Relaxed point defects in ZrTiN2S (P63mc)

Each is one defect in a periodic cell, named by the atoms that it adds and removes. Nearby atoms may have rearranged, and its site needn't be the most stable one. Unless it was free, the lattice is the bulk crystal's, which may come from another functional.

Ti in place of one S atom (N36S17Ti19Zr18, charge +6), loosely relaxed in r2SCAN:
90
Lattice="10.5421 0 0 5.271 9.1297 0 0 0 12.5174" pbc="T T T"
N 8.813 1.019 0.649
N 10.543 4.068 0.596
N 8.819 7.029 0.637
N 12.263 7.03 0.636
N 1.726 1.02 0.651
N 5.269 0.985 0.68
N 3.535 4.055 0.663
N 7.002 4.062 0.666
Zr 7.154 8.157 1.012
Zr 13.921 8.156 1.013
Zr 10.538 2.092 1.122
Zr 5.265 5.024 1.104
Zr 3.503 2.015 1.213
Zr 7.032 2.018 1.213
Zr 8.816 5.011 1.173
Zr 12.264 5.013 1.171
Zr 10.539 8.072 1.222
N 5.271 7.312 1.259
S 8.823 2.983 3.018
S 12.262 2.982 3.025
S 8.733 9.097 3.033
S 12.351 9.099 3.036
S 5.269 2.981 3.055
S 10.543 6.04 3.057
Ti 5.269 7.107 3.17
S 3.428 5.923 3.283
S 7.114 5.94 3.306
N 5.268 8.387 4.444
Ti 5.276 4.687 4.908
Ti 3.573 1.997 4.976
Ti 6.968 1.994 4.977
Ti 10.545 2.036 5.044
Ti 8.839 5.051 5.021
Ti 12.249 5.05 5.021
Ti 10.545 8.072 4.986
Ti 7.197 8.357 4.999
Ti 13.889 8.366 5.002
N 5.27 0.968 5.273
N 1.831 1.107 5.293
N 8.715 1.115 5.296
N 3.512 3.945 5.277
N 7.038 3.945 5.272
N 10.543 4.023 5.294
N 8.845 7.082 5.285
N 12.244 7.078 5.283
N 5.273 5.24 6.772
N 6.953 8.09 6.899
N 14.13 8.095 6.901
N 3.542 2.025 7.003
N 6.995 2.027 7.001
N 10.544 2 6.975
N 8.777 5.048 6.966
N 12.309 5.046 6.968
N 10.543 8.097 6.996
Zr 1.787 1.027 7.536
Zr 5.271 0.991 7.549
Zr 8.758 1.031 7.537
Zr 10.544 4.039 7.532
Zr 3.544 4.067 7.483
Zr 7.003 4.069 7.486
Zr 8.779 7.096 7.484
Zr 12.309 7.097 7.482
Zr 5.273 7.128 7.661
S 1.776 3.041 9.33
S 8.77 3.044 9.328
S 3.514 6.074 9.324
S 7.03 6.071 9.327
S 10.542 6.068 9.342
S 10.542 0.034 9.357
S 5.273 3.118 9.363
S 8.76 9.099 9.352
S 12.326 9.102 9.351
Ti 5.267 7.131 10.989
Ti 1.76 1.05 11.148
Ti 8.781 1.052 11.149
Ti 10.542 4.042 11.105
Ti 8.824 7.048 11.145
Ti 12.257 7.046 11.141
Ti 5.271 0.997 11.217
Ti 3.491 4.056 11.168
Ti 7.049 4.06 11.171
N 3.496 2.025 11.496
N 7.04 2.027 11.498
N 10.54 2.051 11.455
N 8.772 5.022 11.468
N 12.312 5.026 11.465
N 5.267 5.261 11.543
N 6.989 8.059 11.473
N 10.542 8.085 11.484
N 14.096 8.057 11.473

Ti in place of one S atom (N36S17Ti19Zr18, charge +3, atomic moments summing to 2.2 μB), relaxed in r2SCAN:
90
Lattice="10.5421 0 0 5.271 9.1297 0 0 0 12.5174" pbc="T T T"
N 3.514 4.042 0.648
N 7.026 4.045 0.647
N 10.543 4.048 0.622
N 8.837 7.05 0.63
N 12.248 7.051 0.633
N 1.733 1.014 0.665
N 5.271 1.004 0.676
N 8.805 1.013 0.666
N 5.271 7.173 0.932
Zr 10.537 2.057 1.147
Zr 5.268 5.027 1.145
Zr 7.144 8.131 1.083
Zr 13.935 8.13 1.086
Zr 3.506 2.017 1.206
Zr 7.03 2.02 1.207
Zr 8.802 5.034 1.165
Zr 12.277 5.034 1.168
Zr 10.54 8.099 1.219
S 5.27 3.032 3.047
S 8.812 3.006 3.046
S 12.273 3.003 3.05
S 7.106 6.007 3.089
S 13.982 5.997 3.091
S 10.543 6.062 3.056
Ti 5.269 7.406 3.141
S 8.756 9.112 3.061
S 12.327 9.114 3.064
Ti 3.528 2.012 4.94
Ti 7.013 2.014 4.94
Ti 5.273 4.905 4.921
Ti 10.544 2.088 5.031
Ti 8.812 5.074 4.984
Ti 12.279 5.072 4.984
Ti 10.546 8.096 4.968
N 5.274 7.446 5.095
Ti 7.173 8.216 5.06
Ti 13.915 8.219 5.062
N 1.722 1.04 5.239
N 5.27 1.013 5.247
N 8.818 1.046 5.241
N 3.539 4.007 5.247
N 7.007 4.012 5.245
N 10.543 4.086 5.282
N 8.838 7.08 5.289
N 12.25 7.081 5.288
N 5.268 5.176 6.847
N 3.507 2.029 6.944
N 7.029 2.032 6.943
N 10.542 2.053 6.979
N 8.768 5.06 6.954
N 12.317 5.06 6.953
N 7.057 8.142 7.002
N 10.543 8.128 6.975
N 14.029 8.145 7.001
Zr 1.767 1.049 7.525
Zr 5.271 1.024 7.493
Zr 8.776 1.052 7.526
Zr 3.537 4.073 7.473
Zr 7.007 4.075 7.474
Zr 10.544 4.077 7.516
Zr 8.803 7.1 7.521
Zr 12.286 7.101 7.522
Zr 5.274 7.166 7.484
S 3.52 0.007 9.347
S 7.023 0.01 9.346
S 10.542 0.01 9.345
S 1.771 3.054 9.33
S 5.271 3.081 9.318
S 8.771 3.055 9.328
S 3.537 6.09 9.312
S 7.005 6.089 9.312
S 10.543 6.079 9.34
Ti 10.541 4.035 11.142
Ti 1.763 1.022 11.167
Ti 5.269 0.987 11.199
Ti 8.775 1.023 11.168
Ti 3.499 4.052 11.172
Ti 7.039 4.052 11.171
Ti 5.269 7.11 11.181
Ti 8.808 7.069 11.155
Ti 12.275 7.069 11.155
N 3.501 2.015 11.493
N 7.039 2.018 11.493
N 10.54 2.033 11.469
N 8.781 5.045 11.464
N 12.304 5.047 11.465
N 5.269 5.142 11.517
N 7.022 8.084 11.475
N 10.544 8.107 11.481
N 14.063 8.086 11.476

Ti in place of one S atom (N36S17Ti19Zr18, charge +5, atomic moments summing to 0.8 μB), loosely relaxed in r2SCAN:
90
Lattice="10.5421 0 0 5.271 9.1297 0 0 0 12.5174" pbc="T T T"
N 10.54 4.063 0.589
N 8.822 7.038 0.624
N 12.256 7.04 0.622
N 1.713 0.989 0.665
N 5.269 0.997 0.683
N 8.825 0.986 0.666
N 3.52 4.043 0.651
N 7.014 4.052 0.658
Zr 10.537 2.086 1.129
Zr 5.261 4.997 1.122
Zr 7.141 8.123 1.052
Zr 13.932 8.119 1.059
Zr 3.49 2.007 1.215
Zr 7.044 2.011 1.217
Zr 8.817 5.017 1.17
Zr 12.259 5.018 1.166
Zr 10.537 8.08 1.217
N 5.272 7.23 1.292
S 5.269 2.998 3.042
S 8.834 2.973 3.004
S 12.251 2.972 3.01
S 10.543 6.048 3.049
S 8.73 9.105 3.029
S 12.352 9.106 3.035
S 7.193 5.966 3.23
S 13.89 5.951 3.195
Ti 5.268 7.014 3.258
N 5.271 8.385 4.441
Ti 5.275 4.71 4.886
Ti 3.566 2.023 4.989
Ti 6.977 2.021 4.99
Ti 10.547 2.05 5.041
Ti 8.83 5.057 5.007
Ti 12.263 5.057 5.005
Ti 10.548 8.094 4.987
Ti 7.201 8.37 4.995
Ti 13.891 8.379 4.997
N 5.269 0.987 5.275
N 1.832 1.119 5.292
N 8.717 1.127 5.294
N 3.47 3.97 5.271
N 7.082 3.967 5.268
N 10.545 4.023 5.285
N 8.845 7.109 5.281
N 12.249 7.102 5.28
N 5.274 5.224 6.79
N 6.953 8.1 6.898
N 14.133 8.106 6.897
N 3.543 2.035 7.003
N 6.996 2.033 7.002
N 10.545 2.004 6.976
N 8.787 5.067 6.962
N 12.302 5.065 6.964
N 10.547 8.113 6.997
Zr 1.786 1.033 7.534
Zr 5.271 1.005 7.548
Zr 8.762 1.036 7.537
Zr 3.54 4.078 7.474
Zr 7.01 4.077 7.475
Zr 10.546 4.052 7.522
Zr 8.785 7.109 7.477
Zr 12.31 7.107 7.476
Zr 5.275 7.121 7.641
S 1.77 3.043 9.331
S 8.775 3.046 9.327
S 3.52 6.081 9.323
S 7.026 6.079 9.324
S 10.544 6.078 9.346
S 10.542 0.02 9.364
S 5.272 3.107 9.369
S 8.752 9.101 9.352
S 12.333 9.104 9.356
Ti 5.267 7.102 11.006
Ti 10.54 4.044 11.106
Ti 8.816 7.049 11.145
Ti 12.262 7.05 11.142
Ti 1.747 1.027 11.166
Ti 5.269 0.992 11.224
Ti 8.788 1.026 11.171
Ti 3.488 4.045 11.168
Ti 7.047 4.05 11.174
N 3.48 2.006 11.501
N 7.054 2.01 11.507
N 10.537 2.044 11.464
N 8.771 5.03 11.461
N 12.311 5.032 11.456
N 5.267 5.219 11.54
N 6.97 8.04 11.497
N 14.112 8.037 11.501
N 10.538 8.098 11.48
